Relaxed surfaces of MnPt2Se6 (C2/m)

Miller indices refer to the conventional cell with roughly a = 18.1 Å, b = 3.8 Å, c = 5.7 Å, beta = 91.7°. A slab's termination, or an adsorbate's site, needn't be the most stable one. Unless it was free, the lattice is the bulk crystal's, which may come from another functional.

A (201) slab (3 Mn, 6 Pt and 18 Se atoms, net moment 11.5 μB), relaxed in r2SCAN:
27
Lattice="3.7624 0 0 1.8812 10.6945 0 0 0 27.0678" pbc="T T F"
Se 1.881 5.444 7.393
Se 1.881 10.509 7.727
Pt 1.881 1.288 8.417
Se 3.762 7.768 8.607
Mn 3.762 5.273 8.927
Se 3.762 2.752 9.011
Pt 1.881 9.011 9.749
Se 3.762 10.537 10.581
Se 1.881 5.176 10.756
Se 1.881 7.484 11.746
Se 3.762 2.186 12.106
Pt 1.881 3.672 12.87
Se 3.762 10.037 13.249
Mn 3.762 7.539 13.534
Se 3.762 5.04 13.819
Pt 3.762 0.711 14.198
Se 1.881 2.197 14.962
Se 1.881 7.593 15.322
Se 1.881 9.901 16.312
Se 3.762 4.54 16.487
Pt 1.881 6.066 17.318
Se 1.881 1.631 18.057
Mn 3.762 9.804 18.141
Se 3.762 7.309 18.46
Pt 3.762 3.094 18.651
Se 1.881 4.568 19.34
Se 1.881 9.633 19.674

A (001) slab (4 Mn, 8 Pt and 24 Se atoms, net moment 16.5 μB), relaxed in r2SCAN with the first 14 atoms held:
36
Lattice="3.7624 0 0 0 18.8436 0 0 0 24.8871" pbc="T T F"
Se 1.881 0.739 10.96
Se 0 10.161 10.96
Se 0 4.058 11.057
Se 1.881 13.48 11.057
Se 1.881 7.023 11.315
Se 0 16.445 11.315
Mn 1.881 9.287 12.444
Mn 0 18.709 12.444
Se 0 2.129 13.572
Se 1.881 11.55 13.572
Se 1.881 5.093 13.83
Se 0 14.515 13.83
Se 0 8.413 13.927
Se 1.881 17.834 13.927
Se 1.881 17.529 8.099
Se 1.881 11.767 8.227
Se 0 2.177 8.318
Se 1.881 5.308 8.548
Se 0 14.553 8.485
Se 0 8.732 8.998
Mn 0 18.611 9.329
Pt 1.881 3.072 9.743
Pt 0 12.437 9.736
Pt 1.881 15.605 9.785
Pt 0 6.352 9.895
Pt 1.881 2.799 14.992
Pt 0 6.08 15.144
Pt 0 12.39 15.102
Pt 1.881 15.558 15.151
Mn 1.881 9.384 15.558
Se 1.881 0.42 15.889
Se 0 3.844 16.339
Se 1.881 13.442 16.402
Se 1.881 6.975 16.569
Se 0 16.229 16.66
Se 0 10.466 16.788

A (20-1) slab (3 Mn, 6 Pt and 18 Se atoms, net moment 9.9 μB), relaxed in r2SCAN:
27
Lattice="3.7624 0 0 1.8812 10.9298 0 0 0 28.3963" pbc="T T F"
Se 3.762 6.407 7.359
Se 1.881 3.854 8.658
Se 1.881 8.902 8.895
Pt 1.881 6.403 8.998
Mn 3.762 2.55 9.694
Se 1.881 0.988 10.176
Pt 3.762 9.294 10.524
Se 3.762 6.702 10.646
Se 3.762 4.027 11.743
Se 1.881 9.417 12.158
Se 1.881 1.431 13.279
Pt 1.881 4.024 13.383
Se 1.881 6.61 13.375
Mn 0 0 14.198
Se 3.762 4.32 15.021
Pt 3.762 6.905 15.014
Se 3.762 9.499 15.117
Se 3.762 1.513 16.239
Se 1.881 6.903 16.654
Se 1.881 4.228 17.75
Pt 1.881 1.636 17.873
Se 3.762 9.942 18.221
Mn 1.881 8.38 18.702
Pt 3.762 4.527 19.398
Se 3.762 2.027 19.502
Se 3.762 7.076 19.739
Se 1.881 4.523 21.037
